Relaxed structures from a DFT study of these cases:
- a Si dangling bond (backed by two Ge and one Si) with Sb in place of the Si near the interface of HfO2/SiO2 on Si0.75Ge0.25(001) strained to Si
- a Si dangling bond (backed by two Ge and one Si) near the interface of HfO2/SiO2 on Si0.75Ge0.25(001) strained to Si

They can include metastable forms and reference structures, such as a clean host or a free molecule. Learned potentials proposed many of the starting structures, and made any amorphous part.

A periodic cell (Ge22H3Hf33O130SbSi99, charge -2), relaxed in r2SCAN:
288
Lattice="10.8885 0 0 0 10.8885 0 1.0626 -0.3853 38.1647" pbc="T T T"
O 2.852 2.775 0.067
Sb 9.254 3.711 0.119
O 8.315 8.144 0.121
Si 4.051 3.877 0.234
Si 9.479 9.28 0.216
Si 1.613 1.752 0.348
Si 2.002 7.074 0.311
Si 4.074 9.403 0.303
Si 7.205 7.001 0.433
Si 7.479 1.794 0.503
Si 0.248 8.153 1.514
Ge 2.837 0.066 1.565
Si 8.518 0.061 1.642
Si 5.673 2.791 1.62
Si 3.077 5.524 1.649
Ge 5.588 8.201 1.652
Ge 0.103 2.752 1.808
Ge 8.279 5.434 1.808
Si 4.3 1.39 2.961
Ge 1.576 4.234 3.026
Si 9.823 6.815 2.994
Si 1.522 9.533 2.99
Ge 7.027 9.629 2.996
Si 4.341 6.817 3.13
Si 9.76 1.3 3.187
Si 6.906 4.088 3.16
Si 5.615 0.059 4.389
Ge 2.938 2.741 4.383
Si 8.349 2.72 4.438
Si 2.916 8.21 4.383
Ge 8.406 8.17 4.376
Si 0.258 -0.034 4.475
Si 0.208 5.524 4.454
Si 5.647 5.482 4.528
Si 1.584 1.37 5.821
Si 6.978 1.379 5.772
Si 4.263 4.117 5.808
Si 9.738 4.108 5.793
Si 7.039 6.832 5.843
Si 1.571 6.867 5.776
Si 9.751 9.534 5.795
Si 4.288 9.564 5.783
Ge 8.36 0.014 7.144
Si 2.968 0.054 7.171
Si 0.207 2.74 7.161
Ge 5.614 2.727 7.156
Ge 2.907 5.492 7.171
Si 8.414 5.483 7.175
Si 5.656 8.201 7.167
Ge 11.072 8.158 7.183
Si 9.743 1.375 8.531
Si 4.297 1.375 8.595
Si 1.539 4.113 8.552
Ge 7.003 4.132 8.551
Si 4.325 6.823 8.55
Si 9.729 6.801 8.606
Si 7.008 9.543 8.564
Ge 1.576 9.578 8.555
Si 5.691 0.031 9.927
Si 11.036 0.014 9.907
Ge 8.364 2.7 9.949
Si 2.953 2.802 9.895
Si 5.633 5.48 9.942
Si 11.095 5.451 9.945
Si 8.367 8.192 9.936
Ge 2.971 8.173 9.956
Si 1.556 1.403 11.128
Si 9.706 4.117 11.285
Si 1.562 6.804 11.328
Si 6.989 6.836 11.284
Si 4.382 9.561 11.289
Si 9.698 9.554 11.349
Si 7.004 1.338 11.395
Si 4.315 4.121 11.356
Ge 2.962 0.109 12.493
Ge 11.057 2.659 12.537
Si 5.662 2.731 12.747
Si 2.982 5.536 12.696
Ge 8.337 5.477 12.678
Ge 5.685 8.189 12.744
Si 11.096 8.183 12.668
Si 8.342 -0.023 12.789
Ge 1.568 4.07 13.878
Si 1.647 9.598 13.865
Si 4.29 1.33 14.064
Si 9.773 1.316 14.061
Si 6.987 4.103 14.146
Si 9.747 6.846 14.067
Si 4.239 6.91 14.184
Ge 7.042 9.521 14.345
Si 2.644 2.497 15.219
Si 10.918 5.208 15.218
Si 0.549 0.175 15.29
Si 8.713 2.971 15.304
Si 3.261 8.773 15.338
Si 5.846 5.752 15.435
Si 5.054 10.416 15.381
Si 8.258 7.826 15.614
O 1.571 1.374 15.745
O 9.819 4.1 15.804
O 7.066 6.745 15.892
H 0.793 5.818 16.329
O 8.166 2.202 16.648
O 3.073 3.288 16.578
O 11.191 10.248 16.707
H 5.295 -0.041 16.791
O 2.478 8.649 16.819
O 5.135 5.385 16.865
O 8.904 8.059 17.121
Si 1.279 9.36 17.671
Si 2.6 3.363 18.118
O 6.474 3.527 18.087
Si 7.865 2.699 18.154
O 1.074 3.957 18.24
O 10.043 5.895 18.171
Si 5.317 4.64 18.274
Si 9.794 7.487 18.355
O 11.224 8.245 18.377
O 9.232 3.448 18.654
O 2.692 1.89 18.754
O 3.828 4.211 18.791
Si 10.507 4.47 18.808
O 1.962 10.254 18.842
O 7.475 1.464 19.102
O 5.941 5.569 19.451
Si 2.075 0.743 19.693
O 9.012 7.722 19.79
O 0.572 1.264 20.058
O 6.674 10.046 20.129
Si 7.543 0.519 20.398
O 10.726 4.709 20.384
O 9.139 0.227 20.589
O 2.932 0.559 21.045
Si 6.383 5.169 20.961
Si 10.39 1.012 21.216
O 7.827 4.509 21.23
Si 9.198 7.968 21.385
Hf 5.997 8.778 21.461
O 5.28 4.138 21.594
O 6.382 6.636 21.674
O 7.09 1.188 21.788
O 3.249 5.732 21.838
O 10.368 8.928 21.751
Hf 9.713 4.442 21.99
O 4.141 8.206 22.018
O 10.024 2.395 22.056
O 9.319 6.557 22.238
O 7.856 8.547 22.207
O 2.848 3.123 22.33
O 1.546 7.673 22.315
Si 3.89 4.34 22.362
O 11.031 0.257 22.501
Si 3.013 7.167 22.531
O 5.419 10.238 22.724
Hf 3.154 1.022 22.967
O 11.283 4.79 23.308
Hf 0.693 9.216 23.287
O 2.583 9.933 23.439
Hf 7.575 6.62 23.494
Hf 6.6 0.826 23.684
O 4.937 1.942 23.71
O 1.573 1.795 23.895
O 3.845 4.567 24.023
O 6.458 4.993 23.984
Hf 10.427 1.521 24.121
O 8.848 4.85 24.112
O 8.405 1.974 24.158
O 3.346 7.191 24.204
O 5.876 7.6 24.196
Hf 1.842 3.802 24.341
Hf 4.434 9.189 24.289
O 11.455 7.813 24.821
Hf 10.424 6.015 24.891
O 8.724 7.443 24.943
O 10.634 10.585 24.9
Hf 5.031 5.916 25.149
O 6.203 10.132 25.057
O 3.707 0.327 25.192
Hf 7.483 3.587 25.172
O 10.983 3.058 25.421
O 1.373 5.469 25.623
O 6.573 1.663 25.697
Hf 4.513 2.192 25.832
O 2.686 3.009 26.086
O 5.577 4.011 26.111
Hf 2.144 7.307 26.177
O 3.706 8.754 26.19
O 6.689 6.273 26.48
O 3.748 6.016 26.674
O 8.582 9.77 26.683
O 9.788 5.991 26.768
Hf 6.767 -0.248 26.922
Hf 8.286 7.594 26.938
O 1.442 0.766 27.021
O 1.267 9.11 27.03
Hf 10.501 10.405 26.953
O 7.988 3.752 27.061
Hf 3.022 10.472 27.051
O 9.914 1.443 27.197
Hf 0.927 2.703 27.319
O 4.71 0.888 27.501
O 6.506 8.79 27.723
Hf 6.497 4.912 28.044
O 1.926 6.892 28.234
O 9.964 7.948 28.174
O 7.263 1.128 28.353
O 10.376 3.908 28.364
Hf 8.862 2.488 28.532
O 2.217 3.791 28.492
O 4.875 3.711 28.655
Hf 3.377 5.46 28.661
O 8.015 6.166 28.703
Hf 9.946 5.85 28.899
O 5.215 6.395 29.006
O 2.752 9.714 29.027
O 10.606 10.328 29.041
Hf 0.824 8.507 29.136
Hf 5.578 1.884 29.327
O 0.911 1.86 29.517
Hf 5.76 8.322 29.543
O 7.283 3.467 29.555
O 5.4 10.474 29.806
O 3.715 1.499 30.041
O 11.047 6.935 30.274
O 9.263 1.875 30.432
Hf 2.347 2.963 30.359
O 2.888 5.116 30.549
O 7.371 8.187 30.532
Hf 10.885 0.484 30.747
Hf 3.599 10.355 30.669
O 9.521 4.656 30.897
O 4.393 8.463 31.047
O 0.902 9.353 31.053
O 5.833 2.509 31.386
Hf 7.909 3.234 31.546
O 1.938 0.849 31.763
O 1.04 3.678 31.811
Si 10.557 4.488 32.115
Si 7.696 8.392 32.099
O 3.486 3.373 32.231
O 7.069 4.922 32.247
Hf 11.148 7.858 32.302
O 9.863 0.089 32.44
O 2.374 7.204 32.421
O 9.156 7.833 32.371
O 7.446 9.941 32.463
Hf 2.491 5.173 32.62
Si 4.823 2.598 32.667
O 7.779 1.693 32.777
O 11.216 5.8 32.78
O 6.486 7.582 32.92
O 3.207 9.83 32.855
O 4.256 1.111 33.035
Si 8.386 0.238 33.078
Si 2.744 0.468 33.147
O 4.712 5.935 33.099
Hf 4.039 7.941 33.114
O 9.743 3.563 33.21
Si 6.36 5.929 33.258
O 5.427 3.317 34.002
O 11.177 8.711 34.093
O 1.927 0.763 34.472
O 2.43 5.188 34.583
O 8.231 0.047 34.7
O 7.157 5.84 34.68
Si 9.96 3.414 34.878
O 3.401 7.602 34.972
O 11.494 2.86 35.191
O 8.755 2.483 35.387
O 9.611 4.904 35.387
O 9.242 7.46 35.404
O 3.47 2.546 35.473
Si 5.097 2.796 35.534
Si 10.742 8.129 35.529
Si 1.946 1.949 35.593
Si 8.472 6.05 35.63
Si 2.428 6.439 35.607
Si 7.774 1.22 35.716
O 6.163 1.552 35.654
O 11.804 6.961 35.875
O 5.443 3.79 36.78
O 10.812 9.204 36.774
O 1.869 1.257 37.055
O 2.842 5.875 37.074
O 7.885 5.964 37.14
O 8.081 0.755 37.22
H 5.787 9.588 37.256
O 4.021 7.922 37.978

A periodic cell (Ge22H3Hf33O130SbSi99, charge -1, net moment 1 μB), relaxed in r2SCAN:
288
Lattice="10.8885 0 0 0 10.8885 0 1.0626 -0.3853 38.1647" pbc="T T T"
O 2.851 2.773 0.064
Sb 9.254 3.713 0.11
O 8.315 8.144 0.118
Si 4.051 3.874 0.23
Si 9.48 9.279 0.211
Si 1.612 1.751 0.343
Si 2.002 7.072 0.307
Si 4.071 9.402 0.293
Si 7.205 7 0.427
Si 7.481 1.793 0.496
Si 0.248 8.152 1.51
Ge 2.837 0.064 1.558
Si 8.518 0.06 1.638
Si 5.674 2.788 1.616
Si 3.078 5.521 1.645
Ge 5.587 8.201 1.643
Ge 0.101 2.753 1.8
Ge 8.28 5.434 1.801
Si 4.298 1.389 2.955
Ge 1.574 4.233 3.019
Si 9.821 6.816 2.99
Si 1.522 9.534 2.985
Ge 7.025 9.628 2.987
Si 4.34 6.818 3.123
Si 9.759 1.303 3.181
Si 6.907 4.089 3.154
Si 5.616 0.057 4.385
Ge 2.937 2.743 4.378
Si 8.348 2.722 4.436
Si 2.915 8.211 4.38
Ge 8.404 8.173 4.371
Si 0.256 -0.033 4.473
Si 0.209 5.524 4.45
Si 5.647 5.482 4.524
Si 1.584 1.373 5.816
Si 6.978 1.38 5.768
Si 4.261 4.118 5.803
Si 9.737 4.109 5.79
Si 7.039 6.835 5.838
Si 1.571 6.868 5.772
Si 9.747 9.536 5.791
Si 4.288 9.563 5.779
Ge 8.358 0.016 7.144
Si 2.967 0.055 7.17
Si 0.207 2.742 7.161
Ge 5.614 2.729 7.154
Ge 2.906 5.493 7.171
Si 8.412 5.484 7.175
Si 5.656 8.204 7.168
Ge 11.071 8.16 7.18
Si 9.74 1.379 8.532
Ge 7.002 4.133 8.549
Si 4.295 1.378 8.593
Si 1.54 4.115 8.553
Si 4.322 6.827 8.551
Si 9.727 6.805 8.605
Si 7.007 9.545 8.564
Ge 1.573 9.579 8.552
Si 5.69 0.034 9.929
Si 11.036 0.015 9.909
Si 2.951 2.804 9.897
Si 5.633 5.48 9.944
Si 11.094 5.454 9.947
Si 8.364 8.194 9.939
Ge 8.361 2.705 9.951
Ge 2.967 8.178 9.957
Si 1.554 1.406 11.13
Si 9.704 4.121 11.287
Si 1.561 6.809 11.328
Si 6.988 6.838 11.286
Si 4.378 9.566 11.289
Si 7.001 1.344 11.396
Si 4.313 4.122 11.357
Si 9.697 9.555 11.351
Ge 2.96 0.113 12.499
Ge 11.056 2.664 12.541
Si 2.978 5.538 12.699
Ge 8.335 5.481 12.685
Ge 5.683 8.194 12.746
Si 11.094 8.186 12.673
Si 8.339 -0.019 12.793
Si 5.66 2.735 12.753
Ge 1.565 4.075 13.883
Si 1.645 9.601 13.868
Si 4.288 1.334 14.07
Si 9.77 1.322 14.063
Si 9.745 6.851 14.074
Si 6.985 4.106 14.152
Si 4.237 6.914 14.184
Ge 7.037 9.527 14.347
Si 2.641 2.501 15.224
Si 10.916 5.213 15.226
Si 0.547 0.179 15.292
Si 8.712 2.974 15.312
Si 3.258 8.774 15.343
Si 5.843 5.758 15.439
Si 5.051 10.42 15.39
Si 8.253 7.833 15.619
O 1.569 1.377 15.75
O 9.817 4.104 15.81
O 7.063 6.75 15.895
H 0.792 5.823 16.336
O 3.072 3.295 16.58
O 8.169 2.203 16.656
O 11.185 10.248 16.706
H 5.29 -0.038 16.8
O 2.472 8.648 16.821
O 5.127 5.395 16.867
O 8.897 8.069 17.126
Si 1.273 9.362 17.669
Si 2.597 3.374 18.119
O 6.472 3.537 18.081
Si 7.862 2.709 18.157
O 1.071 3.967 18.239
O 10.036 5.904 18.174
Si 5.314 4.648 18.273
Si 9.788 7.496 18.358
O 11.218 8.251 18.382
O 9.228 3.458 18.661
O 2.687 1.901 18.757
O 3.826 4.218 18.795
Si 10.505 4.48 18.806
O 1.957 10.26 18.837
O 7.47 1.482 19.114
O 5.942 5.576 19.451
Si 2.064 0.749 19.681
O 9.008 7.734 19.796
O 0.561 1.268 20.052
O 6.666 10.062 20.142
Si 7.533 0.538 20.408
O 10.728 4.718 20.384
O 9.125 0.24 20.616
O 2.921 0.56 21.037
Si 6.382 5.178 20.959
Si 10.39 1.021 21.219
O 7.826 4.522 21.238
Si 9.194 7.979 21.389
Hf 5.996 8.786 21.465
O 5.28 4.146 21.594
O 6.378 6.647 21.674
O 7.068 1.208 21.797
O 3.246 5.745 21.828
O 10.36 8.942 21.763
Hf 9.714 4.452 21.985
O 4.145 8.217 22.044
O 10.028 2.404 22.065
O 9.319 6.567 22.242
O 7.851 8.557 22.215
O 2.846 3.13 22.326
O 1.546 7.684 22.315
Si 3.885 4.351 22.351
O 11.048 0.27 22.5
Si 3.01 7.173 22.533
O 5.399 10.258 22.733
Hf 3.142 1.022 22.946
O 11.286 4.8 23.308
Hf 0.691 9.223 23.291
O 2.584 9.942 23.45
Hf 7.576 6.621 23.492
Hf 6.58 0.837 23.687
O 4.902 1.942 23.735
O 1.586 1.802 23.898
O 3.837 4.583 24.011
O 6.463 4.993 23.981
Hf 10.431 1.528 24.119
O 8.853 4.852 24.114
O 8.405 1.968 24.165
O 3.342 7.193 24.208
O 5.876 7.6 24.205
Hf 1.842 3.815 24.335
Hf 4.437 9.182 24.287
O 11.457 7.816 24.824
Hf 10.424 6.02 24.893
O 8.724 7.44 24.947
O 10.633 10.589 24.897
Hf 5.034 5.91 25.146
O 6.214 10.135 25.051
O 3.711 0.323 25.217
Hf 7.495 3.592 25.172
O 10.993 3.06 25.42
O 1.374 5.468 25.627
O 6.575 1.66 25.701
Hf 4.531 2.183 25.87
O 2.707 3.001 26.065
O 5.581 3.999 26.095
Hf 2.151 7.304 26.174
O 3.71 8.757 26.191
O 6.694 6.26 26.483
O 3.753 6.009 26.67
O 8.595 9.759 26.683
O 9.786 5.984 26.768
Hf 6.805 -0.255 26.916
Hf 8.292 7.576 26.942
O 1.45 0.761 27.012
O 1.275 9.106 27.031
Hf 10.514 10.406 26.953
O 7.991 3.744 27.064
Hf 3.017 10.461 27.064
O 9.919 1.439 27.196
Hf 0.933 2.7 27.319
O 4.694 0.878 27.511
O 6.491 8.801 27.717
Hf 6.504 4.902 28.05
O 1.939 6.89 28.233
O 9.967 7.935 28.179
O 7.262 1.122 28.35
O 10.384 3.901 28.36
Hf 8.871 2.482 28.539
O 2.232 3.779 28.482
O 4.895 3.667 28.624
Hf 3.375 5.456 28.657
O 8.017 6.159 28.705
Hf 9.949 5.841 28.91
O 5.219 6.378 29.006
O 2.762 9.709 29.03
O 10.613 10.321 29.036
Hf 0.827 8.498 29.14
Hf 5.59 1.871 29.358
O 0.917 1.853 29.509
Hf 5.758 8.315 29.546
O 7.293 3.458 29.562
O 5.407 10.473 29.819
O 3.721 1.494 30.05
O 11.06 6.922 30.272
O 9.272 1.867 30.432
Hf 2.349 2.956 30.36
O 2.898 5.1 30.542
O 7.372 8.179 30.524
Hf 10.891 0.476 30.749
Hf 3.604 10.351 30.68
O 9.528 4.654 30.89
O 4.394 8.455 31.044
O 0.904 9.346 31.05
O 5.837 2.503 31.392
Hf 7.919 3.23 31.558
O 1.938 0.842 31.762
O 1.043 3.673 31.807
Si 10.562 4.485 32.112
Si 7.699 8.382 32.094
O 3.487 3.363 32.231
O 7.07 4.915 32.244
Hf 11.152 7.852 32.307
O 9.867 0.079 32.437
O 2.38 7.196 32.417
O 9.16 7.821 32.359
O 7.451 9.931 32.456
Hf 2.498 5.167 32.623
Si 4.822 2.59 32.672
O 7.783 1.68 32.772
O 11.221 5.794 32.78
O 6.487 7.574 32.912
O 3.205 9.822 32.853
O 4.256 1.1 33.031
Si 8.39 0.226 33.077
Si 2.743 0.46 33.15
O 4.711 5.927 33.096
Hf 4.041 7.933 33.119
O 9.739 3.559 33.199
Si 6.361 5.922 33.257
O 5.429 3.31 34.002
O 11.178 8.708 34.092
O 1.925 0.755 34.472
O 2.429 5.181 34.581
O 8.23 0.037 34.697
O 7.156 5.836 34.677
Si 9.958 3.408 34.872
O 3.4 7.593 34.97
O 11.492 2.855 35.182
O 8.751 2.477 35.377
O 9.611 4.899 35.377
O 9.242 7.456 35.398
O 3.469 2.54 35.468
Si 5.097 2.789 35.534
Si 10.741 8.125 35.528
Si 1.944 1.945 35.59
Si 8.473 6.046 35.625
Si 2.426 6.431 35.607
Si 7.773 1.213 35.711
O 6.162 1.543 35.653
O 11.803 6.955 35.872
O 5.444 3.785 36.777
O 10.813 9.201 36.77
O 1.865 1.256 37.052
O 2.84 5.868 37.073
O 7.887 5.959 37.135
O 8.085 0.752 37.215
H 5.783 9.588 37.247
O 4.019 7.919 37.971

A periodic cell (Ge22H3Hf33O130SbSi99), relaxed in r2SCAN:
288
Lattice="10.8885 0 0 0 10.8885 0 1.0626 -0.3853 38.1647" pbc="T T T"
O 2.851 2.771 0.075
Sb 9.257 3.716 0.097
O 8.313 8.146 0.128
Si 4.053 3.872 0.219
Si 9.481 9.277 0.199
Si 1.609 1.75 0.332
Si 2.001 7.067 0.293
Si 4.07 9.401 0.279
Si 7.205 6.996 0.414
Si 7.483 1.791 0.481
Ge 2.836 0.063 1.547
Si 0.248 8.149 1.499
Si 8.52 0.059 1.627
Si 5.678 2.786 1.606
Si 3.079 5.518 1.636
Ge 5.585 8.198 1.63
Ge 0.098 2.752 1.79
Ge 8.283 5.431 1.79
Si 4.297 1.388 2.942
Ge 1.572 4.23 3.005
Si 9.819 6.815 2.979
Si 1.52 9.533 2.973
Ge 7.024 9.627 2.97
Si 6.909 4.089 3.141
Si 4.338 6.818 3.111
Si 9.757 1.305 3.17
Si 5.617 0.053 4.375
Ge 2.936 2.745 4.366
Si 8.346 2.723 4.43
Si 0.209 5.52 4.442
Si 2.912 8.21 4.372
Ge 8.402 8.176 4.359
Si 0.253 -0.033 4.467
Si 5.647 5.48 4.517
Si 1.585 1.376 5.805
Si 6.978 1.378 5.759
Si 4.258 4.116 5.795
Si 9.736 4.106 5.781
Si 7.04 6.838 5.826
Si 1.57 6.865 5.763
Si 9.742 9.534 5.783
Si 4.287 9.559 5.769
Ge 8.356 0.015 7.145
Si 2.965 0.052 7.167
Si 0.208 2.741 7.162
Ge 5.613 2.728 7.151
Ge 2.905 5.492 7.171
Si 8.41 5.482 7.173
Si 5.656 8.204 7.168
Ge 11.07 8.158 7.175
Si 9.736 1.382 8.533
Ge 7 4.13 8.546
Ge 1.57 9.577 8.547
Si 4.291 1.379 8.589
Si 1.54 4.113 8.554
Si 4.316 6.829 8.551
Si 9.723 6.808 8.603
Si 7.007 9.544 8.566
Si 5.687 0.035 9.938
Si 11.036 0.011 9.916
Si 2.946 2.801 9.905
Si 8.359 8.191 9.948
Ge 8.357 2.709 9.957
Si 5.631 5.477 9.95
Si 11.092 5.454 9.955
Ge 2.96 8.183 9.962
Si 1.551 1.404 11.14
Si 9.699 4.121 11.294
Si 1.558 6.812 11.332
Si 6.984 6.837 11.296
Si 4.37 9.569 11.295
Si 6.998 1.349 11.402
Si 4.307 4.12 11.363
Si 9.693 9.55 11.358
Ge 2.955 0.112 12.516
Ge 11.054 2.665 12.555
Si 2.972 5.538 12.71
Ge 8.33 5.48 12.703
Si 11.092 8.185 12.688
Si 8.332 -0.019 12.805
Si 5.657 2.736 12.769
Ge 5.678 8.196 12.757
Ge 1.56 4.076 13.896
Si 1.642 9.599 13.882
Si 4.283 1.334 14.086
Si 9.764 1.322 14.074
Si 9.74 6.853 14.088
Si 6.98 4.105 14.17
Si 4.232 6.913 14.194
Ge 7.03 9.527 14.359
Si 2.636 2.503 15.241
Si 10.914 5.214 15.245
Si 0.54 0.176 15.308
Si 8.706 2.97 15.331
Si 3.251 8.77 15.362
Si 5.048 10.42 15.411
Si 5.833 5.758 15.457
Si 8.247 7.835 15.636
O 1.564 1.375 15.752
O 9.812 4.103 15.811
O 7.056 6.752 15.896
H 0.794 5.823 16.35
O 3.063 3.301 16.589
O 8.168 2.192 16.667
O 11.179 10.243 16.713
H 5.286 -0.037 16.819
O 2.463 8.644 16.83
O 5.11 5.406 16.878
O 8.892 8.072 17.133
Si 1.265 9.359 17.686
Si 2.588 3.376 18.133
O 6.464 3.541 18.055
Si 7.851 2.71 18.167
O 1.061 3.966 18.239
O 10.028 5.903 18.168
Si 5.307 4.648 18.283
Si 9.78 7.492 18.371
O 11.211 8.247 18.39
O 9.217 3.462 18.66
O 2.68 1.898 18.756
O 3.819 4.219 18.802
Si 10.496 4.482 18.815
O 1.955 10.261 18.84
O 7.446 1.491 19.125
O 5.946 5.571 19.453
Si 2.059 0.75 19.69
O 8.996 7.73 19.8
O 11.445 1.268 20.053
O 6.659 10.063 20.144
Si 7.524 0.539 20.415
O 10.722 4.725 20.387
O 9.119 0.247 20.605
O 2.919 0.558 21.04
Si 6.382 5.179 20.966
Si 10.382 1.022 21.22
O 7.825 4.52 21.238
Si 9.189 7.982 21.394
Hf 5.992 8.79 21.474
O 5.277 4.146 21.593
O 6.378 6.65 21.673
O 7.064 1.205 21.806
O 3.244 5.744 21.824
O 10.36 8.943 21.752
Hf 9.71 4.452 21.993
O 4.141 8.217 22.042
O 10.023 2.406 22.064
O 9.315 6.57 22.245
O 7.849 8.562 22.221
O 2.846 3.127 22.325
O 1.542 7.684 22.312
Si 3.882 4.352 22.351
O 11.038 0.269 22.499
Si 3.006 7.172 22.531
O 5.384 10.265 22.737
Hf 3.141 1.02 22.95
O 11.286 4.801 23.308
Hf 0.687 9.221 23.288
Hf 7.574 6.624 23.497
O 2.578 9.941 23.452
Hf 6.571 0.837 23.695
O 4.896 1.945 23.745
O 1.584 1.8 23.895
O 3.833 4.586 24.009
O 6.463 4.994 23.978
Hf 10.428 1.525 24.121
O 8.853 4.851 24.112
O 8.401 1.967 24.166
O 3.339 7.193 24.206
O 5.872 7.602 24.203
Hf 1.839 3.814 24.334
Hf 4.431 9.18 24.288
O 11.456 7.814 24.822
Hf 10.423 6.019 24.895
O 8.724 7.439 24.949
O 10.629 10.587 24.895
Hf 5.032 5.908 25.143
O 6.213 10.133 25.052
O 3.709 0.322 25.218
Hf 7.495 3.592 25.172
O 10.992 3.059 25.419
O 1.373 5.465 25.628
O 6.573 1.657 25.706
Hf 4.535 2.183 25.882
O 2.71 2.996 26.059
O 5.58 3.996 26.089
Hf 2.149 7.302 26.171
O 3.708 8.757 26.191
O 6.693 6.255 26.481
O 3.752 6.008 26.667
O 8.595 9.754 26.683
O 9.783 5.979 26.769
Hf 6.811 -0.261 26.917
Hf 8.29 7.57 26.944
O 1.448 0.759 27.008
O 1.273 9.103 27.029
Hf 10.514 10.404 26.951
O 7.989 3.74 27.064
Hf 3.012 10.458 27.065
O 9.917 1.437 27.192
Hf 0.931 2.698 27.316
O 4.684 0.872 27.512
O 6.486 8.798 27.714
Hf 6.502 4.897 28.049
O 1.937 6.886 28.231
O 9.965 7.929 28.181
O 7.259 1.116 28.35
O 10.383 3.896 28.36
Hf 8.869 2.478 28.538
O 2.233 3.773 28.478
O 4.897 3.648 28.609
Hf 3.37 5.454 28.652
O 8.015 6.155 28.705
Hf 9.947 5.836 28.91
O 5.216 6.368 29.004
O 2.761 9.704 29.026
O 10.611 10.317 29.034
Hf 0.825 8.495 29.138
Hf 5.591 1.864 29.362
O 0.917 1.848 29.506
Hf 5.756 8.307 29.545
O 7.291 3.453 29.562
O 5.403 10.464 29.818
O 3.722 1.488 30.055
O 11.06 6.918 30.273
O 9.27 1.863 30.432
Hf 2.349 2.95 30.358
O 2.9 5.094 30.539
O 7.372 8.174 30.522
Hf 10.89 0.472 30.746
Hf 3.601 10.343 30.678
O 9.525 4.651 30.888
O 4.392 8.447 31.042
O 0.907 9.342 31.047
O 5.838 2.496 31.393
Hf 7.919 3.225 31.555
O 1.937 0.838 31.762
O 1.043 3.672 31.803
Si 10.562 4.483 32.107
Si 7.698 8.38 32.091
O 3.485 3.359 32.231
O 7.071 4.91 32.244
Hf 11.151 7.847 32.298
O 9.867 0.073 32.435
O 2.379 7.192 32.416
O 9.158 7.821 32.362
O 7.448 9.929 32.453
Hf 2.497 5.164 32.616
Si 4.82 2.585 32.67
O 7.785 1.68 32.777
O 11.219 5.791 32.779
O 6.485 7.571 32.91
O 3.207 9.819 32.853
O 4.255 1.099 33.041
Si 8.389 0.221 33.072
Si 2.743 0.456 33.148
O 4.71 5.922 33.095
Hf 4.042 7.93 33.113
O 9.74 3.555 33.196
Si 6.359 5.919 33.251
O 5.429 3.309 34
O 11.184 8.701 34.089
O 1.925 0.752 34.472
O 2.424 5.174 34.578
O 8.232 0.031 34.694
O 7.155 5.834 34.675
Si 9.959 3.404 34.862
O 3.401 7.589 34.971
O 11.491 2.854 35.186
O 8.758 2.473 35.383
O 9.611 4.893 35.378
O 9.245 7.452 35.402
O 3.47 2.538 35.477
Si 5.097 2.786 35.526
Si 10.745 8.119 35.52
Si 1.944 1.944 35.582
Si 8.474 6.042 35.615
Si 2.426 6.426 35.598
Si 7.775 1.209 35.701
O 6.164 1.544 35.656
O 11.806 6.954 35.884
O 5.443 3.783 36.774
O 10.812 9.2 36.765
O 1.861 1.257 37.05
O 2.843 5.859 37.068
O 7.89 5.954 37.13
O 8.084 0.745 37.21
H 5.784 9.59 37.238
O 4.017 7.918 37.969
